Relaxed structures from a DFT study of SiH2N(C(CH3)(NCH3))(CH3) adsorbed on Si-terminated IrSi(011) (axes b < a < c)

They can include metastable forms and reference structures, such as a clean host or a free molecule. Learned potentials proposed many of the starting structures, and made any amorphous part.

A slab (C4H11Ir48N2Si49), relaxed in rev-vdW-DF2 with the first 48 atoms held:
114
Lattice="13.176 0 0 -5.5698 11.9409 0 0 0 25" pbc="T T F"
Si 6.923 2.416 6
Si -0.296 2.818 6
Si 2.237 5.401 6
Si 8.194 5.803 6
Si -2.449 8.386 6
Si 3.507 8.788 6
Si 6.04 11.371 6
Si -1.179 11.774 6
Ir 0.398 0.6 6.788
Ir 4.62 2.107 6.788
Ir 8.888 3.585 6.788
Ir -0.066 5.092 6.788
Ir 4.201 6.571 6.788
Ir 8.423 8.078 6.788
Ir -0.485 9.556 6.788
Ir 3.737 11.063 6.788
Ir 6.696 0.194 7.05
Ir 10.963 1.672 7.05
Ir 2.009 3.179 7.05
Ir 6.277 4.657 7.05
Ir -2.677 6.164 7.05
Ir 1.59 7.643 7.05
Ir 5.812 9.15 7.05
Ir -3.096 10.628 7.05
Si 2.703 0.961 7.837
Si 8.66 1.364 7.837
Si 11.193 3.947 7.837
Si 3.973 4.349 7.837
Si 6.506 6.932 7.837
Si -0.713 7.334 7.837
Si 1.82 9.917 7.837
Si 7.777 10.319 7.837
Si 12.434 0.724 8.916
Si 5.215 1.126 8.916
Si 7.747 3.709 8.916
Si 0.528 4.111 8.916
Si 3.061 6.694 8.916
Si 9.018 7.096 8.916
Si -1.625 9.68 8.916
Si 4.331 10.082 8.916
Ir 10.131 0.415 9.704
Ir 1.222 1.894 9.704
Ir 5.444 3.401 9.704
Ir 9.712 4.879 9.704
Ir 0.758 6.386 9.704
Ir 5.025 7.864 9.704
Ir -3.929 9.371 9.704
Ir 0.339 10.849 9.704
Ir 7.52 1.507 9.898
Ir -1.381 2.975 9.913
Ir 2.839 4.485 9.917
Ir 7.109 5.957 9.915
Ir 2.441 8.951 9.931
Ir 6.635 10.454 9.91
Ir -2.262 11.922 9.902
Ir -1.834 7.507 9.976
Si 3.512 2.259 10.72
Si 9.504 2.643 10.739
Si -1.188 5.248 10.733
Si 4.818 5.628 10.735
Si 7.299 8.238 10.733
Si 0.168 8.637 10.672
Si 2.623 11.245 10.7
Si -4.561 11.604 10.723
Si 3.914 8.047 11.849
Si 0.071 2.082 11.877
Si 6.098 2.453 11.871
Si 8.539 5.058 11.885
Si 1.397 5.401 11.863
Si -3.321 8.386 11.872
Si -0.802 11.004 11.897
Si 5.234 11.419 11.883
Ir 6.813 0.232 12.513
Ir 1.615 7.715 12.537
Ir -3.118 10.738 12.536
Ir 10.941 1.803 12.586
Ir 2.133 3.209 12.555
Ir 6.242 4.782 12.589
Ir -2.605 6.156 12.558
Ir 5.924 9.2 12.585
Ir -1.086 8.66 12.707
Ir 3.271 10.232 12.715
Ir 4.164 1.273 12.768
Ir 8.324 2.812 12.777
Ir -0.53 4.269 12.775
Ir 3.659 5.806 12.808
Ir 7.941 7.261 12.79
Ir 7.466 11.785 12.784
Si 9.047 0.564 13.394
Si 1.839 0.996 13.397
Si 4.378 3.551 13.411
Si 10.289 3.98 13.428
Si 5.626 6.982 13.432
Si 8.173 9.548 13.408
Si 0.966 9.964 13.443
Si -0.395 6.523 13.481
Si 1.817 7.258 14.829
C -0.68 8.725 14.861
N 0.328 9.714 15.042
N -0.045 7.237 15.18
H 2.104 5.864 15.307
H -2.698 8.171 15.429
H -2.35 9.912 15.422
C -1.938 8.925 15.675
H 2.504 8.182 15.78
H 1.436 11.057 16.174
C 0.59 10.368 16.311
H -0.019 5.558 16.442
H -1.598 6.378 16.362
C -0.512 6.54 16.397
H -0.275 10.96 16.656
H -1.741 8.897 16.761
H 0.865 9.645 17.099
H -0.253 7.111 17.3

A slab (C4H11Ir48N2Si49), relaxed in rev-vdW-DF2 with the first 48 atoms held:
114
Lattice="13.176 0 0 -5.5698 11.9409 0 0 0 25" pbc="T T F"
Si 6.923 2.416 6
Si -0.296 2.818 6
Si 2.237 5.401 6
Si 8.194 5.803 6
Si -2.449 8.386 6
Si 3.507 8.788 6
Si 6.04 11.371 6
Si -1.179 11.774 6
Ir 0.398 0.6 6.788
Ir 4.62 2.107 6.788
Ir 8.888 3.585 6.788
Ir -0.066 5.092 6.788
Ir 4.201 6.571 6.788
Ir 8.423 8.078 6.788
Ir -0.485 9.556 6.788
Ir 3.737 11.063 6.788
Ir 6.696 0.194 7.05
Ir 10.963 1.672 7.05
Ir 2.009 3.179 7.05
Ir 6.277 4.657 7.05
Ir -2.677 6.164 7.05
Ir 1.59 7.643 7.05
Ir 5.812 9.15 7.05
Ir -3.096 10.628 7.05
Si 2.703 0.961 7.837
Si 8.66 1.364 7.837
Si 11.193 3.947 7.837
Si 3.973 4.349 7.837
Si 6.506 6.932 7.837
Si -0.713 7.334 7.837
Si 1.82 9.917 7.837
Si 7.777 10.319 7.837
Si 12.434 0.724 8.916
Si 5.215 1.126 8.916
Si 7.747 3.709 8.916
Si 0.528 4.111 8.916
Si 3.061 6.694 8.916
Si 9.018 7.096 8.916
Si -1.625 9.68 8.916
Si 4.331 10.082 8.916
Ir 10.131 0.415 9.704
Ir 1.222 1.894 9.704
Ir 5.444 3.401 9.704
Ir 9.712 4.879 9.704
Ir 0.758 6.386 9.704
Ir 5.025 7.864 9.704
Ir -3.929 9.371 9.704
Ir 0.339 10.849 9.704
Ir 7.523 1.502 9.913
Ir -1.373 2.977 9.918
Ir 2.843 4.491 9.916
Ir 7.105 5.96 9.916
Ir -1.852 7.47 9.902
Ir 6.643 10.464 9.9
Ir -2.259 11.935 9.92
Ir 2.419 8.942 9.973
Si 3.516 2.274 10.743
Si 9.512 2.646 10.742
Si -1.169 5.257 10.723
Si 7.311 8.248 10.712
Si 0.11 8.633 10.715
Si 2.625 11.244 10.732
Si -4.549 11.602 10.743
Si 4.793 5.651 10.801
Si 0.124 2.127 11.879
Si 6.145 2.493 11.868
Si 8.575 5.091 11.867
Si 1.483 5.483 11.858
Si 3.946 8.069 11.884
Si -3.223 8.469 11.879
Si -0.766 11.097 11.873
Si 5.265 11.448 11.877
Ir 5.97 9.225 12.544
Ir 6.854 0.292 12.6
Ir 10.992 1.84 12.601
Ir 2.176 3.273 12.585
Ir 6.269 4.832 12.595
Ir -2.543 6.237 12.552
Ir -3.064 10.785 12.607
Ir 7.992 7.278 12.739
Ir 4.196 1.325 12.806
Ir 8.377 2.864 12.802
Ir -0.484 4.323 12.78
Ir 1.666 7.781 12.792
Ir -0.966 8.838 12.803
Ir 3.317 10.281 12.761
Ir 7.505 11.827 12.806
Ir 3.71 5.862 13.063
Si 9.115 0.616 13.409
Si 1.868 1.048 13.42
Si 4.463 3.575 13.431
Si 10.351 4.032 13.404
Si -0.326 6.593 13.367
Si 8.206 9.567 13.39
Si 0.971 10.049 13.415
Si 5.746 7.029 13.607
H 3.441 5.541 14.762
Si 2.598 7.066 14.798
H 7.357 5.853 15.528
N 5.788 7.226 15.451
N 3.669 8.166 15.801
H 1.689 6.621 15.908
H 7.851 7.497 15.99
C 7.039 6.755 16.07
C 4.96 8.013 16.145
H 1.834 9.126 16.152
H 3.235 10.204 16.237
C 2.876 9.196 16.492
H 6.875 6.487 17.123
H 5.26 9.864 17.154
C 5.481 8.799 17.317
H 6.562 8.693 17.426
H 2.884 9.056 17.583
H 4.994 8.503 18.259

A slab (C4H11Ir48N2Si49), relaxed in rev-vdW-DF2 with the first 48 atoms held:
114
Lattice="13.176 0 0 -5.5698 11.9409 0 0 0 25" pbc="T T F"
Si 6.923 2.416 6
Si -0.296 2.818 6
Si 2.237 5.401 6
Si 8.194 5.803 6
Si -2.449 8.386 6
Si 3.507 8.788 6
Si 6.04 11.371 6
Si -1.179 11.774 6
Ir 0.398 0.6 6.788
Ir 4.62 2.107 6.788
Ir 8.888 3.585 6.788
Ir -0.066 5.092 6.788
Ir 4.201 6.571 6.788
Ir 8.423 8.078 6.788
Ir -0.485 9.556 6.788
Ir 3.737 11.063 6.788
Ir 6.696 0.194 7.05
Ir 10.963 1.672 7.05
Ir 2.009 3.179 7.05
Ir 6.277 4.657 7.05
Ir -2.677 6.164 7.05
Ir 1.59 7.643 7.05
Ir 5.812 9.15 7.05
Ir -3.096 10.628 7.05
Si 2.703 0.961 7.837
Si 8.66 1.364 7.837
Si 11.193 3.947 7.837
Si 3.973 4.349 7.837
Si 6.506 6.932 7.837
Si -0.713 7.334 7.837
Si 1.82 9.917 7.837
Si 7.777 10.319 7.837
Si 12.434 0.724 8.916
Si 5.215 1.126 8.916
Si 7.747 3.709 8.916
Si 0.528 4.111 8.916
Si 3.061 6.694 8.916
Si 9.018 7.096 8.916
Si -1.625 9.68 8.916
Si 4.331 10.082 8.916
Ir 10.131 0.415 9.704
Ir 1.222 1.894 9.704
Ir 5.444 3.401 9.704
Ir 9.712 4.879 9.704
Ir 0.758 6.386 9.704
Ir 5.025 7.864 9.704
Ir -3.929 9.371 9.704
Ir 0.339 10.849 9.704
Ir 7.519 1.498 9.898
Ir 2.837 4.489 9.912
Ir 7.113 5.961 9.912
Ir -1.853 7.472 9.912
Ir 2.423 8.939 9.907
Ir 6.644 10.468 9.921
Ir -2.258 11.935 9.913
Ir -1.384 2.974 9.969
Si 3.512 2.277 10.742
Si 9.491 2.648 10.719
Si -1.183 5.275 10.739
Si 4.818 5.635 10.739
Si 7.313 8.245 10.737
Si 0.132 8.62 10.748
Si 2.637 11.227 10.721
Si -4.547 11.608 10.726
Si 0.107 2.141 11.869
Si 6.137 2.491 11.871
Si 8.601 5.135 11.869
Si 1.447 5.479 11.885
Si 3.91 8.101 11.88
Si -3.229 8.466 11.878
Si -0.782 11.092 11.886
Si 5.22 11.477 11.901
Ir 6.851 0.277 12.537
Ir 2.157 3.267 12.595
Ir 6.304 4.821 12.578
Ir -2.532 6.268 12.609
Ir 1.607 7.813 12.598
Ir 5.955 9.242 12.585
Ir -3.085 10.8 12.582
Ir 4.198 1.344 12.801
Ir 11.022 1.796 12.788
Ir 8.386 2.854 12.775
Ir -0.506 4.329 12.783
Ir 3.692 5.858 12.803
Ir 7.994 7.312 12.798
Ir -0.996 8.853 12.81
Ir 3.311 10.296 12.76
Ir 7.496 11.817 12.792
Si 1.869 1.048 13.397
Si 4.417 3.624 13.41
Si 10.31 4.073 13.408
Si -0.273 6.603 13.414
Si 5.665 7.023 13.412
Si 8.219 9.584 13.396
Si 0.989 10.015 13.404
Si 9.035 0.637 13.61
Si 11.572 1.678 15.045
N 8.959 0.429 15.461
H 7.071 1.322 15.533
H -0.186 1.868 15.482
N 11.196 0.073 15.881
H 10.744 2.576 15.929
H 1.463 11.547 15.965
C 7.622 0.534 16.063
H 6.593 10.137 16.107
H 7.658 11.559 16.057
C 4.354 11.71 16.132
C 6.699 11.183 16.431
H 4.452 9.684 16.745
H 7.708 0.812 17.123
C 4.027 10.631 17.118
H 2.949 10.493 17.232
H 6.711 11.223 17.532
H 4.476 10.826 18.102

A slab (C4H11Ir48N2Si49), relaxed in rev-vdW-DF2 with the first 48 atoms held:
114
Lattice="13.176 0 0 -5.5698 11.9409 0 0 0 25" pbc="T T F"
Si 6.923 2.416 6
Si -0.296 2.818 6
Si 2.237 5.401 6
Si 8.194 5.803 6
Si -2.449 8.386 6
Si 3.507 8.788 6
Si 6.04 11.371 6
Si -1.179 11.774 6
Ir 0.398 0.6 6.788
Ir 4.62 2.107 6.788
Ir 8.888 3.585 6.788
Ir -0.066 5.092 6.788
Ir 4.201 6.571 6.788
Ir 8.423 8.078 6.788
Ir -0.485 9.556 6.788
Ir 3.737 11.063 6.788
Ir 6.696 0.194 7.05
Ir 10.963 1.672 7.05
Ir 2.009 3.179 7.05
Ir 6.277 4.657 7.05
Ir -2.677 6.164 7.05
Ir 1.59 7.643 7.05
Ir 5.812 9.15 7.05
Ir -3.096 10.628 7.05
Si 2.703 0.961 7.837
Si 8.66 1.364 7.837
Si 11.193 3.947 7.837
Si 3.973 4.349 7.837
Si 6.506 6.932 7.837
Si -0.713 7.334 7.837
Si 1.82 9.917 7.837
Si 7.777 10.319 7.837
Si 12.434 0.724 8.916
Si 5.215 1.126 8.916
Si 7.747 3.709 8.916
Si 0.528 4.111 8.916
Si 3.061 6.694 8.916
Si 9.018 7.096 8.916
Si -1.625 9.68 8.916
Si 4.331 10.082 8.916
Ir 10.131 0.415 9.704
Ir 1.222 1.894 9.704
Ir 5.444 3.401 9.704
Ir 9.712 4.879 9.704
Ir 0.758 6.386 9.704
Ir 5.025 7.864 9.704
Ir -3.929 9.371 9.704
Ir 0.339 10.849 9.704
Ir 7.519 1.501 9.912
Ir -1.378 2.972 9.894
Ir 2.84 4.493 9.918
Ir 7.115 5.962 9.911
Ir 2.424 8.944 9.916
Ir 6.647 10.449 9.909
Ir -2.257 11.938 9.91
Ir -1.852 7.466 9.985
Si 3.512 2.276 10.745
Si 9.495 2.667 10.716
Si -1.175 5.252 10.707
Si 4.823 5.641 10.737
Si 0.155 8.621 10.747
Si -4.557 11.61 10.727
Si 7.35 8.21 10.809
Si 2.623 11.23 10.75
Si 0.12 2.159 11.858
Si 6.138 2.509 11.879
Si 8.622 5.138 11.877
Si 1.458 5.518 11.877
Si 3.899 8.13 11.87
Si -3.248 8.457 11.883
Si -0.768 11.106 11.881
Si 5.248 11.426 11.866
Ir 10.975 1.834 12.493
Ir 6.847 0.298 12.613
Ir 2.154 3.298 12.597
Ir 6.315 4.858 12.58
Ir 1.617 7.831 12.638
Ir 5.983 9.233 12.578
Ir -3.083 10.813 12.568
Ir 4.198 1.362 12.814
Ir 8.387 2.894 12.771
Ir -0.509 4.34 12.75
Ir 3.689 5.863 12.805
Ir -2.598 6.24 12.831
Ir -1.004 8.842 12.776
Ir 3.313 10.309 12.811
Ir 7.484 11.863 12.79
Ir 8.01 7.366 13.15
Si 9.112 0.659 13.408
Si 1.864 1.075 13.391
Si 4.422 3.643 13.421
Si -0.248 6.604 13.439
Si 5.618 7.055 13.4
Si 8.196 9.698 13.431
Si 0.962 10.022 13.418
Si 10.419 3.925 13.596
Si 9.441 6.447 14.847
H 7.824 7.19 14.844
H -0.638 3.001 15.215
N 10.586 3.708 15.441
H 6.716 5.442 15.653
N 8.758 5.024 15.829
C 11.705 2.889 15.925
H 11.447 1.819 15.964
H -3.161 7.247 15.977
C 9.568 4.034 16.234
C 7.437 5.186 16.442
H -1.131 3.239 16.91
H 7.097 4.25 16.9
H 7.438 5.986 17.202
H 8.553 2.488 17.291
C 9.293 3.28 17.5
H 10.195 2.788 17.873
H 8.886 3.931 18.283

A slab (C4H11Ir48N2Si49), relaxed in rev-vdW-DF2 with the first 48 atoms held:
114
Lattice="13.176 0 0 -5.5698 11.9409 0 0 0 25" pbc="T T F"
Si 6.923 2.416 6
Si -0.296 2.818 6
Si 2.237 5.401 6
Si 8.194 5.803 6
Si -2.449 8.386 6
Si 3.507 8.788 6
Si 6.04 11.371 6
Si -1.179 11.774 6
Ir 0.398 0.6 6.788
Ir 4.62 2.107 6.788
Ir 8.888 3.585 6.788
Ir -0.066 5.092 6.788
Ir 4.201 6.571 6.788
Ir 8.423 8.078 6.788
Ir -0.485 9.556 6.788
Ir 3.737 11.063 6.788
Ir 6.696 0.194 7.05
Ir 10.963 1.672 7.05
Ir 2.009 3.179 7.05
Ir 6.277 4.657 7.05
Ir -2.677 6.164 7.05
Ir 1.59 7.643 7.05
Ir 5.812 9.15 7.05
Ir -3.096 10.628 7.05
Si 2.703 0.961 7.837
Si 8.66 1.364 7.837
Si 11.193 3.947 7.837
Si 3.973 4.349 7.837
Si 6.506 6.932 7.837
Si -0.713 7.334 7.837
Si 1.82 9.917 7.837
Si 7.777 10.319 7.837
Si 12.434 0.724 8.916
Si 5.215 1.126 8.916
Si 7.747 3.709 8.916
Si 0.528 4.111 8.916
Si 3.061 6.694 8.916
Si 9.018 7.096 8.916
Si -1.625 9.68 8.916
Si 4.331 10.082 8.916
Ir 10.131 0.415 9.704
Ir 1.222 1.894 9.704
Ir 5.444 3.401 9.704
Ir 9.712 4.879 9.704
Ir 0.758 6.386 9.704
Ir 5.025 7.864 9.704
Ir -3.929 9.371 9.704
Ir 0.339 10.849 9.704
Ir -1.369 2.976 9.905
Ir 2.833 4.483 9.912
Ir 7.111 5.954 9.903
Ir -1.851 7.467 9.909
Ir 6.638 10.452 9.912
Ir -2.256 11.925 9.905
Ir 7.518 1.521 9.953
Ir 2.449 8.981 9.981
Si 3.507 2.263 10.723
Si 9.539 2.65 10.704
Si -1.179 5.256 10.739
Si 4.821 5.617 10.724
Si 7.324 8.226 10.731
Si 0.137 8.607 10.736
Si 2.605 11.28 10.685
Si -4.552 11.6 10.721
Si 0.085 2.09 11.875
Si 6.096 2.436 11.867
Si 8.588 5.107 11.876
Si 1.418 5.417 11.887
Si 3.884 7.974 11.86
Si -3.259 8.412 11.877
Si -0.76 11.021 11.906
Si 5.212 11.395 11.871
Ir 5.931 9.158 12.549
Ir 10.949 1.792 12.555
Ir 2.139 3.204 12.574
Ir 6.276 4.779 12.555
Ir -2.542 6.208 12.593
Ir 1.561 7.728 12.583
Ir -3.102 10.758 12.553
Ir 6.845 0.237 12.653
Ir 8.337 2.841 12.702
Ir 3.273 10.117 12.686
Ir 4.17 1.28 12.767
Ir -0.523 4.263 12.775
Ir 3.667 5.785 12.786
Ir 7.98 7.271 12.799
Ir -1.029 8.785 12.757
Ir 7.454 11.778 12.768
Si 9.058 0.653 13.422
Si 1.825 0.995 13.402
Si 4.391 3.562 13.396
Si 10.31 3.977 13.403
Si -0.295 6.542 13.429
Si 5.649 6.948 13.421
Si 8.191 9.556 13.385
Si 0.953 9.89 13.542
C 6.972 0.03 14.836
Si 3.85 10.393 14.946
N 0.961 10.646 15.114
N 8.615 0.136 15.157
H 6.608 2.113 15.335
H 5.192 1.045 15.403
H 5.231 10.784 15.365
C 6.268 1.109 15.626
H 3.325 9.443 15.975
H 8.704 2 16.195
C 9.05 0.962 16.303
H 10.15 0.97 16.326
H 0.313 9.125 16.37
C 0.52 10.204 16.424
H 6.401 0.984 16.715
H -0.406 10.711 16.747
H 8.676 0.546 17.25
H 1.296 10.359 17.194
